Relaxed structures: Fm-3m Na2O(111) on Pnma Ca3SiO(110)

6 cells of Na2O(111) on 1 of Ca3SiO(110), with [1-21] along [001]; the film is strained by −0.5% and −0.9% in the plane and +0.7% along its normal. The learned potential PET-MAD placed the film on the substrate, for up to three pairs of terminations. DFT then relaxed up to 6 Å on each side of the interface, with the rest of the substrate held and the rest of the film rigid, and the same atoms of each slab alone.

The interface (54 Ca, 72 Na, 54 O and 18 Si atoms), relaxed in r2SCAN+rVV10:
198
Lattice="6.652 0 0 0 11.4833 0 0 0 56" pbc="T T F"
Ca 2.184 4.585 6.515
Si 3.314 1.906 6.588
Ca 6.296 1.978 6.665
Ca 4.345 10.701 6.822
O 6.353 0.02 7.839
O 3.296 5.637 7.982
Ca 4.987 6.734 8.839
Ca 1.757 0.983 8.901
Ca 3.722 3.723 9.086
Ca 0.248 9.638 9.097
Si 0.124 3.856 9.17
Si 3.33 9.512 9.335
Ca 1.812 6.502 9.373
Ca 5.059 0.787 9.51
O 0.019 7.655 10.422
O 3.331 1.882 10.563
Ca 1.633 2.977 11.693
Ca 6.41 5.728 11.813
Ca 5.002 8.704 11.75
Si 3.358 5.72 11.935
Ca 1.677 8.475 11.929
Si 0.006 11.464 11.935
Ca 3.059 11.475 11.898
Ca 4.945 2.76 11.99
O 0 3.819 13.217
O 3.326 9.56 13.217
Ca 1.707 4.877 14.445
Ca 4.945 10.67 14.517
Ca 0.218 1.904 14.569
Si 3.329 1.915 14.584
Si 0.003 7.638 14.557
Ca 3.544 7.649 14.573
Ca 1.619 10.366 14.624
Ca 5.033 4.675 14.697
O 3.326 5.734 15.924
O 0 11.476 15.924
Ca 5.033 1.102 17.225
Ca 1.619 6.793 17.152
Ca 1.707 0.798 17.331
Ca 3.108 3.819 17.276
Si 6.649 3.83 17.291
Si 3.323 9.553 17.265
Ca 6.434 9.564 17.28
Ca 4.945 6.591 17.404
O 3.326 1.907 18.631
O 0 7.649 18.631
Ca 4.945 3.017 19.932
Ca 1.707 8.708 19.859
Ca 1.619 2.713 20.038
Ca 0.218 5.734 19.983
Si 3.329 5.745 19.998
Si 0.003 11.468 19.972
Ca 3.544 11.479 19.987
Ca 5.033 8.506 20.111
O 0 3.823 21.339
O 3.326 9.564 21.339
Ca 5.033 4.933 22.639
Ca 1.619 10.623 22.566
Si 3.323 1.9 22.679
Ca 6.434 1.911 22.695
Ca 1.707 4.628 22.745
Ca 3.108 7.649 22.69
Si 6.649 7.66 22.706
Ca 4.945 10.421 22.818
O 3.326 5.738 24.046
O 0 11.479 24.046
Ca 1.749 1.042 25.222
Ca 4.968 6.823 25.332
Si 3.316 9.55 25.346
Si 6.651 3.817 25.394
Ca 1.635 6.614 25.417
Ca 0.16 9.577 25.412
Ca 5.07 0.946 25.523
Ca 3.466 3.851 25.466
O 3.317 1.916 26.68
O 0.017 7.628 26.766
Ca 6.547 5.617 28.03
Si 3.351 5.835 28.018
Ca 4.947 8.667 28.025
Si 6.598 11.35 28.011
Ca 3.167 11.428 27.956
Ca 1.499 2.706 28.088
Ca 1.78 8.525 28.102
Ca 4.874 2.892 28.367
O 3.377 9.579 29.361
O 0.106 3.94 29.546
Si 3.134 1.786 30.332
Ca 2.106 4.696 30.567
Na 1.594 10.59 30.571
Ca 4.771 10.95 30.593
Na 3.24 7.907 31.208
Ca 6.537 2.365 31.363
Na 5.535 5.31 31.366
Na 6.33 8.728 31.888
O 1.889 5.019 32.722
O 5.095 7.139 32.745
O 1.77 9.207 32.696
Na 2.997 2.908 32.831
O 5 10.693 32.758
Na 2.771 11.482 32.821
O 5.216 3.514 32.896
O 0.95 1.461 33.135
Na 0.789 6.926 33.321
Na 3.989 5.375 33.535
Na 5.266 1.343 33.636
Na 3.905 8.902 33.574
Na 0.411 10.806 33.613
Na 0.542 3.607 33.833
Na 5.163 7.128 35.139
Na 1.699 8.989 35.141
Na 1.667 1.396 35.255
Na 5.018 3.406 35.273
Na 1.815 5.267 35.291
Na 4.979 10.833 35.275
O 3.977 1.373 35.901
O 3.964 5.25 36.038
O 0.662 7.113 35.987
O 3.928 9.005 36.011
O 0.577 10.91 36.024
O 0.631 3.353 36.109
Na 6.158 1.384 36.816
Na 2.84 3.293 36.835
Na 6.178 5.251 36.85
Na 2.876 7.151 36.829
Na 6.177 8.998 36.833
Na 2.793 10.924 36.799
Na 3.952 1.382 38.415
Na 0.626 3.296 38.415
Na 3.952 5.21 38.415
Na 0.626 7.124 38.415
Na 3.952 9.038 38.415
Na 0.626 10.951 38.415
O 6.169 1.382 39.209
O 2.843 3.296 39.209
O 6.169 5.21 39.209
O 2.843 7.124 39.209
O 6.169 9.038 39.209
O 2.843 10.952 39.209
Na 1.734 1.382 40.003
Na 5.06 3.296 40.003
Na 1.734 5.21 40.003
Na 5.06 7.124 40.003
Na 1.734 9.038 40.003
Na 5.06 10.952 40.003
Na 6.169 1.382 41.589
Na 2.843 3.296 41.589
Na 6.169 5.21 41.589
Na 2.843 7.124 41.589
Na 6.169 9.038 41.589
Na 2.843 10.951 41.589
O 1.735 1.382 42.383
O 5.061 3.296 42.383
O 1.735 5.21 42.383
O 5.061 7.124 42.383
O 1.735 9.038 42.383
O 5.061 10.952 42.383
Na 3.952 1.382 43.177
Na 0.626 3.296 43.177
Na 3.952 5.21 43.177
Na 0.626 7.124 43.177
Na 3.952 9.038 43.177
Na 0.626 10.952 43.177
Na 1.734 1.382 44.763
Na 5.061 3.296 44.763
Na 1.734 5.21 44.763
Na 5.061 7.124 44.763
Na 1.734 9.038 44.763
Na 5.061 10.951 44.763
O 3.955 1.382 45.554
O 0.629 3.296 45.554
O 3.955 5.21 45.554
O 0.629 7.124 45.554
O 3.955 9.037 45.554
O 0.629 10.951 45.554
Na 6.169 1.381 46.342
Na 2.843 3.295 46.342
Na 6.169 5.209 46.342
Na 2.843 7.123 46.342
Na 6.169 9.037 46.342
Na 2.843 10.951 46.342
Na 3.958 1.384 47.92
Na 0.632 3.298 47.92
Na 3.958 5.212 47.92
Na 0.632 7.126 47.92
Na 3.958 9.039 47.92
Na 0.632 10.953 47.92
O 6.175 1.385 48.731
O 2.849 3.299 48.731
O 6.175 5.212 48.731
O 2.849 7.126 48.731
O 6.175 9.04 48.731
O 2.849 10.954 48.731
Na 1.741 1.383 49.563
Na 5.067 3.297 49.563
Na 1.741 5.21 49.563
Na 5.067 7.124 49.563
Na 1.741 9.038 49.563
Na 5.067 10.952 49.563

The strained slab of Fm-3m Na2O(111) alone (72 Na and 36 O atoms), relaxed in r2SCAN+rVV10:
108
Lattice="6.652 0 0 0 11.4833 0 0 0 30.72" pbc="T T F"
Na 6.152 1.381 6.588
Na 2.826 3.295 6.588
Na 6.152 5.209 6.588
Na 2.826 7.123 6.588
Na 6.152 9.037 6.588
Na 2.826 10.951 6.588
O 1.718 1.381 7.411
O 5.044 3.295 7.411
O 1.718 5.209 7.411
O 5.044 7.123 7.411
O 1.718 9.037 7.411
O 5.044 10.951 7.411
Na 3.935 1.381 8.207
Na 0.609 3.295 8.207
Na 3.935 5.209 8.207
Na 0.609 7.123 8.207
Na 3.935 9.037 8.207
Na 0.609 10.951 8.207
Na 1.72 1.383 9.791
Na 5.046 3.297 9.791
Na 1.72 5.21 9.791
Na 5.046 7.124 9.791
Na 1.72 9.038 9.791
Na 5.046 10.952 9.791
O 3.937 1.383 10.593
O 0.611 3.297 10.593
O 3.937 5.211 10.593
O 0.611 7.125 10.593
O 3.937 9.039 10.593
O 0.611 10.952 10.593
Na 6.154 1.383 11.388
Na 2.828 3.297 11.388
Na 6.154 5.211 11.388
Na 2.828 7.125 11.388
Na 6.154 9.039 11.388
Na 2.828 10.953 11.388
Na 3.939 1.385 12.971
Na 0.613 3.299 12.971
Na 3.939 5.213 12.971
Na 0.613 7.126 12.971
Na 3.939 9.04 12.971
Na 0.613 10.954 12.971
O 6.156 1.385 13.765
O 2.83 3.299 13.765
O 6.156 5.213 13.765
O 2.83 7.126 13.765
O 6.156 9.04 13.765
O 2.83 10.954 13.765
Na 1.721 1.385 14.559
Na 5.047 3.299 14.559
Na 1.721 5.213 14.559
Na 5.047 7.127 14.559
Na 1.721 9.04 14.559
Na 5.047 10.954 14.559
Na 6.156 1.385 16.145
Na 2.83 3.299 16.145
Na 6.156 5.213 16.145
Na 2.83 7.126 16.145
Na 6.156 9.04 16.145
Na 2.83 10.954 16.145
O 1.721 1.385 16.939
O 5.047 3.299 16.939
O 1.721 5.213 16.939
O 5.047 7.126 16.939
O 1.721 9.04 16.939
O 5.047 10.954 16.939
Na 3.939 1.385 17.733
Na 0.613 3.299 17.733
Na 3.939 5.213 17.733
Na 0.613 7.127 17.733
Na 3.939 9.04 17.733
Na 0.613 10.954 17.733
Na 1.721 1.385 19.319
Na 5.047 3.299 19.319
Na 1.721 5.213 19.319
Na 5.047 7.126 19.319
Na 1.721 9.04 19.319
Na 5.047 10.954 19.319
O 3.942 1.385 20.11
O 0.616 3.298 20.11
O 3.942 5.212 20.11
O 0.616 7.126 20.11
O 3.942 9.04 20.11
O 0.616 10.954 20.11
Na 6.155 1.384 20.898
Na 2.829 3.298 20.898
Na 6.155 5.212 20.898
Na 2.829 7.126 20.898
Na 6.155 9.04 20.898
Na 2.829 10.953 20.898
Na 3.945 1.387 22.477
Na 0.619 3.3 22.477
Na 3.945 5.214 22.477
Na 0.619 7.128 22.477
Na 3.945 9.042 22.477
Na 0.619 10.956 22.477
O 6.162 1.387 23.287
O 2.836 3.301 23.287
O 6.162 5.215 23.287
O 2.836 7.129 23.287
O 6.162 9.043 23.287
O 2.836 10.957 23.287
Na 1.728 1.385 24.119
Na 5.054 3.299 24.119
Na 1.728 5.213 24.119
Na 5.054 7.127 24.119
Na 1.728 9.041 24.119
Na 5.054 10.955 24.119

The interface (54 Ca, 72 Na, 54 O and 18 Si atoms), relaxed in r2SCAN+rVV10:
198
Lattice="6.652 0 0 0 11.4833 0 0 0 56" pbc="T T F"
Ca 2.933 7.651 6.535
Si 6.509 7.644 6.629
Ca 5.398 10.337 6.552
Ca 5.399 5.028 6.738
O 3.45 5.813 7.793
O 6.632 11.402 7.922
Ca 1.701 1.021 8.687
Ca 1.383 6.289 8.948
Ca 0.448 9.506 9.045
Si 3.445 9.744 9.081
Si 6.556 3.702 9.223
Ca 3.509 3.983 9.241
Ca 4.792 7.083 9.19
Ca 5.17 0.861 9.305
O 3.299 1.93 10.362
O 0.043 7.637 10.477
Ca 1.576 2.887 11.639
Ca 3.07 11.461 11.708
Si 3.321 5.705 11.809
Ca 6.436 5.733 11.789
Ca 1.832 8.356 11.772
Ca 5.192 8.861 11.801
Si 0.027 0.028 11.89
Ca 4.945 2.76 11.901
O 0 3.819 13.128
O 3.326 9.56 13.128
Ca 1.707 4.877 14.356
Ca 4.945 10.67 14.429
Ca 0.218 1.904 14.48
Si 3.329 1.915 14.495
Si 0.003 7.638 14.469
Ca 3.544 7.649 14.484
Ca 1.619 10.366 14.535
Ca 5.033 4.675 14.608
O 3.326 5.734 15.836
O 0 11.476 15.836
Ca 5.033 1.102 17.136
Ca 1.619 6.793 17.063
Ca 1.707 0.798 17.242
Ca 3.108 3.819 17.187
Si 6.649 3.83 17.203
Si 3.323 9.553 17.176
Ca 6.434 9.564 17.192
Ca 4.945 6.591 17.315
O 3.326 1.907 18.543
O 0 7.649 18.543
Ca 4.945 3.017 19.843
Ca 1.707 8.708 19.77
Ca 1.619 2.713 19.95
Ca 0.218 5.734 19.894
Si 3.329 5.745 19.91
Si 0.003 11.468 19.883
Ca 3.544 11.479 19.899
Ca 5.033 8.506 20.022
O 0 3.823 21.25
O 3.326 9.564 21.25
Ca 1.619 10.623 22.477
Si 3.323 1.9 22.59
Ca 6.434 1.911 22.606
Ca 5.033 4.933 22.55
Ca 3.108 7.649 22.601
Si 6.649 7.66 22.617
Ca 1.707 4.628 22.657
Ca 4.945 10.421 22.729
O 3.326 5.738 23.957
O 0 11.479 23.957
Ca 1.779 1.018 25.148
Si 6.641 3.788 25.192
Ca 3.582 3.812 25.303
Ca 1.561 6.481 25.34
Ca 4.899 6.865 25.291
Ca 0.232 9.531 25.275
Si 3.349 9.602 25.332
Ca 5.101 0.896 25.489
O 0.004 7.658 26.58
O 3.356 1.879 26.702
Ca 1.513 2.999 27.68
Si 3.285 5.606 27.881
Ca 6.351 5.742 28.025
Ca 1.839 8.367 28.046
Ca 5.2 8.847 28.04
Ca 3.134 11.354 28.003
Si 0.044 0.113 28.062
Ca 4.947 2.901 28.243
O 0.113 3.787 29.22
O 3.353 9.508 29.411
Si 0.141 7.599 30.252
Na 0.43 1.851 30.505
Ca 1.514 5.01 30.488
Ca 3.868 7.419 30.626
Na 5.033 10.421 30.701
Ca 1.603 10.082 31.075
Na 5.604 5.109 32.04
Na 2.634 2.693 32.32
Na 5.296 1.171 32.513
O 1.026 1.066 32.562
O 1.365 4.672 32.64
O 4.043 6.914 32.748
Na 1.637 7.003 32.834
Na 5.909 8.455 32.811
O 4.677 3.208 32.932
O 4.692 10.544 32.94
O 1.458 9.317 33.1
Na 2.751 11.45 33.526
Na 0.16 3.062 33.602
Na 3.416 4.938 33.629
Na 3.474 8.834 33.758
Na 0.083 10.864 33.79
Na 4.495 2.952 35.175
Na 1.143 5.045 35.159
Na 4.652 6.82 35.161
Na 1.222 8.803 35.328
Na 1.25 1.23 35.403
Na 4.604 10.735 35.376
O 0.122 3.072 36.038
O 3.435 4.97 36.015
O 3.411 1.093 36.076
O 0.137 6.901 36.075
O 3.491 8.795 36.083
O 0.14 10.771 36.113
Na 5.65 4.95 36.84
Na 2.382 6.868 36.844
Na 5.648 1.187 36.896
Na 2.349 3.125 36.86
Na 5.668 8.772 36.889
Na 2.341 10.69 36.908
Na 3.456 1.147 38.461
Na 0.13 3.061 38.461
Na 3.456 4.975 38.461
Na 0.13 6.889 38.461
Na 3.456 8.803 38.461
Na 0.13 10.717 38.461
O 5.673 1.147 39.255
O 2.347 3.061 39.255
O 5.673 4.975 39.255
O 2.347 6.889 39.255
O 5.673 8.803 39.255
O 2.347 10.717 39.255
Na 1.239 1.148 40.049
Na 4.564 3.061 40.049
Na 1.239 4.975 40.049
Na 4.564 6.889 40.049
Na 1.239 8.803 40.049
Na 4.564 10.717 40.049
Na 5.673 1.147 41.635
Na 2.347 3.061 41.635
Na 5.673 4.975 41.635
Na 2.347 6.889 41.635
Na 5.673 8.803 41.635
Na 2.347 10.717 41.635
O 1.239 1.147 42.428
O 4.565 3.061 42.428
O 1.239 4.975 42.428
O 4.565 6.889 42.428
O 1.239 8.803 42.428
O 4.565 10.717 42.428
Na 3.456 1.148 43.223
Na 0.13 3.061 43.223
Na 3.456 4.975 43.223
Na 0.13 6.889 43.223
Na 3.456 8.803 43.223
Na 0.13 10.717 43.223
Na 1.239 1.147 44.809
Na 4.565 3.061 44.809
Na 1.239 4.975 44.809
Na 4.565 6.889 44.809
Na 1.239 8.803 44.809
Na 4.565 10.717 44.809
O 3.459 1.147 45.599
O 0.133 3.061 45.599
O 3.459 4.975 45.599
O 0.133 6.889 45.599
O 3.459 8.803 45.599
O 0.133 10.717 45.599
Na 5.673 1.147 46.387
Na 2.347 3.061 46.387
Na 5.673 4.974 46.387
Na 2.347 6.888 46.387
Na 5.673 8.802 46.387
Na 2.347 10.716 46.387
Na 3.463 1.149 47.966
Na 0.137 3.063 47.966
Na 3.463 4.977 47.966
Na 0.137 6.891 47.966
Na 3.463 8.805 47.966
Na 0.137 10.719 47.966
O 5.679 1.15 48.777
O 2.353 3.064 48.777
O 5.679 4.978 48.777
O 2.353 6.892 48.777
O 5.679 8.805 48.777
O 2.353 10.719 48.777
Na 1.245 1.148 49.608
Na 4.571 3.062 49.608
Na 1.245 4.976 49.608
Na 4.571 6.89 49.608
Na 1.245 8.803 49.608
Na 4.571 10.717 49.608

The interface (54 Ca, 72 Na, 54 O and 18 Si atoms), relaxed in r2SCAN+rVV10:
198
Lattice="6.652 0 0 0 11.4833 0 0 0 57.6" pbc="T T F"
Ca 6.238 1.861 7.269
Ca 2.053 4.591 7.313
Si 3.186 1.901 7.392
Ca 2.104 10.756 7.516
O 0.124 0.063 8.553
O 3.289 5.671 8.678
Ca 4.994 6.782 9.48
Ca 4.731 0.597 9.784
Ca 3.77 3.776 9.794
Si 0.106 4.017 9.819
Ca 1.466 1.346 9.913
Si 3.232 9.46 10.009
Ca 0.169 9.737 10.006
Ca 1.819 6.603 10.052
O 6.62 7.683 11.134
O 3.323 1.916 11.246
Ca 4.926 8.675 12.435
Ca 1.708 3.085 12.474
Ca 6.383 5.743 12.478
Ca 3.094 0.001 12.552
Si 6.611 0.015 12.584
Si 3.347 5.743 12.634
Ca 4.945 2.76 12.664
Ca 1.626 8.478 12.656
O 0 3.819 13.892
O 3.326 9.56 13.892
Ca 1.707 4.877 15.12
Ca 0.218 1.904 15.243
Si 0.003 7.638 15.232
Ca 3.544 7.649 15.248
Ca 4.945 10.67 15.192
Si 3.329 1.915 15.259
Ca 1.619 10.366 15.299
Ca 5.033 4.675 15.371
O 3.326 5.734 16.599
O 0 11.476 16.599
Ca 1.619 6.793 17.827
Ca 5.033 1.102 17.899
Si 3.323 9.553 17.939
Ca 1.707 0.798 18.006
Ca 3.108 3.819 17.95
Si 6.649 3.83 17.966
Ca 6.434 9.564 17.955
Ca 4.945 6.591 18.078
O 3.326 1.907 19.306
O 0 7.649 19.306
Ca 1.707 8.708 20.534
Ca 4.945 3.017 20.606
Si 0.003 11.468 20.646
Ca 1.619 2.713 20.713
Ca 0.218 5.734 20.657
Si 3.329 5.745 20.673
Ca 3.544 11.479 20.662
Ca 5.033 8.506 20.785
O 0 3.823 22.013
O 3.326 9.564 22.013
Ca 1.619 10.623 23.241
Ca 5.033 4.933 23.314
Si 3.323 1.9 23.353
Ca 6.434 1.911 23.369
Ca 1.707 4.628 23.42
Ca 3.108 7.649 23.364
Si 6.649 7.66 23.38
Ca 4.945 10.421 23.493
O 3.326 5.738 24.72
O 0 11.479 24.72
Ca 1.618 1.134 25.995
Si 0.029 3.825 26.048
Ca 4.978 6.861 25.999
Si 3.313 9.552 26.025
Ca 4.906 0.78 26.095
Ca 3.552 3.836 26.085
Ca 1.661 6.606 26.118
Ca 0.214 9.573 26.107
O 3.333 1.919 27.34
O 0.027 7.638 27.461
Ca 3.017 0.008 28.717
Ca 6.498 5.603 28.663
Si 3.397 5.864 28.666
Ca 4.928 8.713 28.721
Si 6.618 11.304 28.749
Ca 5.185 2.53 28.764
Ca 1.796 8.513 28.832
Ca 1.842 3.159 28.852
O 3.365 9.643 30.041
O 6.52 3.845 30.063
Si 3.338 1.891 31.03
Ca 4.562 4.443 31.249
Ca 4.785 10.999 31.314
Na 1.747 10.484 31.421
Ca 0.52 2.316 31.691
Na 3.13 7.54 32.402
Na 6.586 6.068 32.694
Na 6.345 9.3 32.999
Na 2.756 3.668 33.426
O 5.139 4.23 33.36
O 5.071 11.16 33.519
Na 2.817 0.47 33.57
Na 5.215 1.98 33.737
O 5.213 7.633 33.72
O 1.788 9.734 33.658
O 1.006 2.051 33.819
O 1.895 5.798 33.798
Na 3.919 9.416 34.406
Na 0.426 4.125 34.537
Na 4.066 5.895 34.46
Na 0.433 11.451 34.49
Na 0.905 7.69 34.57
Na 4.962 0.032 36.028
Na 1.689 2.01 36.018
Na 4.985 3.851 36.099
Na 1.821 5.78 36.139
Na 5.162 7.703 36.074
Na 1.765 9.671 36.103
O 3.933 1.957 36.827
O 0.603 0.05 36.856
O 0.602 3.906 36.887
O 3.998 5.779 36.892
O 0.69 7.725 36.895
O 3.959 9.616 36.858
Na 6.169 1.952 37.65
Na 2.826 0.077 37.675
Na 2.828 3.859 37.693
Na 6.191 5.798 37.684
Na 2.89 7.716 37.678
Na 6.174 9.636 37.671
Na 0.636 0.055 39.261
Na 3.962 1.969 39.261
Na 0.636 3.882 39.261
Na 3.962 5.796 39.261
Na 0.636 7.71 39.261
Na 3.962 9.624 39.261
O 2.853 0.055 40.055
O 6.179 1.969 40.055
O 2.853 3.883 40.055
O 6.179 5.797 40.055
O 2.853 7.71 40.055
O 6.179 9.624 40.055
Na 5.071 0.055 40.849
Na 1.745 1.969 40.849
Na 5.071 3.883 40.849
Na 1.745 5.797 40.849
Na 5.071 7.71 40.849
Na 1.745 9.624 40.849
Na 2.853 0.055 42.435
Na 6.179 1.969 42.435
Na 2.853 3.882 42.435
Na 6.179 5.796 42.435
Na 2.853 7.71 42.435
Na 6.179 9.624 42.435
O 5.071 0.055 43.229
O 1.745 1.969 43.229
O 5.071 3.883 43.229
O 1.745 5.797 43.229
O 5.071 7.71 43.229
O 1.745 9.624 43.229
Na 0.636 0.055 44.023
Na 3.962 1.969 44.023
Na 0.636 3.883 44.023
Na 3.962 5.797 44.023
Na 0.636 7.71 44.023
Na 3.962 9.624 44.023
Na 5.071 0.055 45.609
Na 1.745 1.969 45.609
Na 5.071 3.882 45.609
Na 1.745 5.796 45.609
Na 5.071 7.71 45.609
Na 1.745 9.624 45.609
O 0.639 0.055 46.4
O 3.965 1.968 46.4
O 0.639 3.882 46.4
O 3.965 5.796 46.4
O 0.639 7.71 46.4
O 3.965 9.624 46.4
Na 2.853 0.054 47.188
Na 6.179 1.968 47.188
Na 2.853 3.882 47.188
Na 6.179 5.796 47.188
Na 2.853 7.71 47.188
Na 6.179 9.624 47.188
Na 0.643 0.057 48.766
Na 3.969 1.97 48.766
Na 0.643 3.884 48.766
Na 3.969 5.798 48.766
Na 0.643 7.712 48.766
Na 3.969 9.626 48.766
O 2.859 0.057 49.577
O 6.185 1.971 49.577
O 2.859 3.885 49.577
O 6.185 5.799 49.577
O 2.859 7.713 49.577
O 6.185 9.627 49.577
Na 5.077 0.055 50.409
Na 1.751 1.969 50.409
Na 5.077 3.883 50.409
Na 1.751 5.797 50.409
Na 5.077 7.711 50.409
Na 1.751 9.625 50.409
